Relaxed surfaces of NiO (Fm-3m)

Miller indices refer to the conventional cell with roughly a = 4.2 Å. A slab's termination, or an adsorbate's site, needn't be the most stable one. Unless it was free, the lattice is the bulk crystal's, which may come from another functional.

A (100) slab (12 Ni and 12 O atoms), relaxed in r2SCAN:
24
Lattice="2.9474 0 0 0 5.879 0 0 0 24.3866" pbc="T T F"
Ni 1.474 1.453 7.023
O 0 2.925 7.01
Ni 1.474 4.392 7.023
O 0 5.865 7.01
Ni 0 0.001 9.062
O 1.474 1.472 9.075
Ni 0 2.941 9.062
O 1.474 4.412 9.075
O 0 0.009 11.156
Ni 1.474 1.479 11.152
O 0 2.948 11.156
Ni 1.474 4.418 11.152
Ni 0 0.015 13.235
O 1.474 1.485 13.231
Ni 0 2.954 13.235
O 1.474 4.424 13.231
O 0 0.021 15.312
Ni 1.474 1.492 15.325
O 0 2.961 15.312
Ni 1.474 4.432 15.325
Ni 0 0.041 17.364
O 1.474 1.508 17.376
Ni 0 2.98 17.364
O 1.474 4.447 17.376
